Relaxed crystal structures

TaNi15Cu4 (P4/mmm), relaxed in r2SCAN:
{"group": "P4/mmm", "cell": {"a": 3.545, "c": 17.45}, "sites": [["Ta", "1a", 0, 0, 0], ["Ni", "1c", 0.5, 0.5, 0], ["Ni", "2e", 0, 0.5, 0.5], ["Ni", "2h", 0.5, 0.5, 0.2047], ["Ni", "2h", 0.5, 0.5, 0.4019], ["Ni", "4i", 0, 0.5, 0.1051], ["Ni", "4i", 0, 0.5, 0.3033], ["Cu", "2g", 0, 0, 0.2056], ["Cu", "2g", 0, 0, 0.4016]]}

Ni15PdAl4 (P4/mmm), relaxed in r2SCAN:
{"group": "P4/mmm", "cell": {"a": 3.547, "c": 17.68}, "sites": [["Ni", "1a", 0, 0, 0], ["Ni", "2e", 0, 0.5, 0.5], ["Ni", "2g", 0, 0, 0.2028], ["Ni", "2g", 0, 0, 0.4009], ["Ni", "4i", 0, 0.5, 0.1043], ["Ni", "4i", 0, 0.5, 0.3019], ["Pd", "1c", 0.5, 0.5, 0], ["Al", "2h", 0.5, 0.5, 0.2035], ["Al", "2h", 0.5, 0.5, 0.4013]]}

HfNi15Ge4 (P4/mmm), relaxed in r2SCAN:
{"group": "P4/mmm", "cell": {"a": 3.577, "c": 17.728}, "sites": [["Hf", "1a", 0, 0, 0], ["Ni", "1c", 0.5, 0.5, 0], ["Ni", "2e", 0, 0.5, 0.5], ["Ni", "2h", 0.5, 0.5, 0.2058], ["Ni", "2h", 0.5, 0.5, 0.4016], ["Ni", "4i", 0, 0.5, 0.1074], ["Ni", "4i", 0, 0.5, 0.3033], ["Ge", "2g", 0, 0, 0.2052], ["Ge", "2g", 0, 0, 0.4018]]}

HfNi15Sn4 (P4/mmm), relaxed in r2SCAN:
{"group": "P4/mmm", "cell": {"a": 3.694, "c": 18.395}, "sites": [["Hf", "1a", 0, 0, 0], ["Ni", "1c", 0.5, 0.5, 0], ["Ni", "2e", 0, 0.5, 0.5], ["Ni", "2h", 0.5, 0.5, 0.2006], ["Ni", "2h", 0.5, 0.5, 0.3997], ["Ni", "4i", 0, 0.5, 0.0998], ["Ni", "4i", 0, 0.5, 0.2998], ["Sn", "2g", 0, 0, 0.2], ["Sn", "2g", 0, 0, 0.4001]]}

MnNi15Al4 (P4/mmm), relaxed in r2SCAN:
{"group": "P4/mmm", "cell": {"a": 3.536, "c": 17.613}, "sites": [["Mn", "1a", 0, 0, 0], ["Ni", "1c", 0.5, 0.5, 0], ["Ni", "2e", 0, 0.5, 0.5], ["Ni", "2h", 0.5, 0.5, 0.2012], ["Ni", "2h", 0.5, 0.5, 0.4003], ["Ni", "4i", 0, 0.5, 0.1011], ["Ni", "4i", 0, 0.5, 0.3004], ["Al", "2g", 0, 0, 0.2008], ["Al", "2g", 0, 0, 0.4002]]}
